Orthorhombic Li3VSe4 from first principles

This crystal was built from Ag3VSe4 (Cmm2; itself a constructed crystal) by rearranging the V and Ag atoms into a pattern of space group Imm2, then replacing Ag by Li.

We optimised the atoms and lattice with plane-wave PBEsol in VASP, keeping the symmetry. For comparison we relaxed it with the machine-learned potential MACE-MPA-0.

Computing times, on virtual CPUs of a shared Intel Xeon server
Method | k-points | One run
PBEsol (VASP) | 6×6×6 | not given
MACE-MPA-0 | n/a | under 1 s on 1 CPU
PBEsol+DMFT (w2dynamics) | 6×6×6 | 12 min on 16 CPUs
One run is the wall time to compute the 16-atom cell from scratch, at fixed geometry with those k-points, plus any analysis of its bands, orbitals and charges, which differs between methods. DMFT's k-points and times are for primitive cells, which can have fewer atoms, and one run covers its bands and all the iterations of its loop.

A machine-learned potential finds that this structure, once disturbed, distorts and gains at least 43 meV per atom. The density of states is a broadened average over interpolated bands, and can be 20% or more from the value at the Fermi level itself. Bulk Li3VSe4 was computed with parallel spins. At its relaxed geometry under PBEsol, one antiparallel start ends about 40 meV per magnetic atom higher, and no other order was tried.

The crystal is orthorhombic (Imm2). Its primitive cell in POSCAR format:
Li3VSe4
1.0
0 -9.3684 0
-3.4584 4.6842 -6.0432
6.9168 0 0
V Li Se
2 6 8
Direct
0.743 0.4859 0.743
0.9939 0.9878 0.9939
0.2322 0.4644 0.2322
0.4933 0.9865 0.4933
0.5153 0.5604 0.0296
0.0451 0.5604 0.5309
0.0451 0.5604 0.0296
0.5153 0.5604 0.5309
0.8669 0.7337 0.1301
0.3647 0.7294 0.651
0.8669 0.7337 0.6036
0.3647 0.7294 0.0784
0.8957 0.1906 0.0953
0.4401 0.2734 0.6367
0.2949 0.1906 0.0953
0.8332 0.2734 0.6367

At 0 K, MACE-MPA-0 finds a vibration that is very soft or unstable.

Formation energy (eV/atom): PBEsol gives −0.763, MACE-MPA-0 gives −0.825
Spin moment per atom (μB): PBEsol gives 0.06
Volume per atom (Å³): PBEsol gives 24.47, MACE-MPA-0 gives 26.26
Density of states within 0.4 eV of E_F (states/eV per atom): PBEsol gives 0.19

It has no band gap in PBEsol, and the states at the Fermi level are mainly V d and Se p. Dynamical mean-field theory (PBEsol+DMFT in w2dynamics; U = 4.9 eV and J = 0.64 eV on V d; a static U of 3 eV on Se p) describes the paramagnet at 600 K. Such results depend on U and J, and some true Mott insulators stay metals. The paramagnet is a semimetal, or has a gap too narrow to survive at this temperature. It has no large unscreened d moment.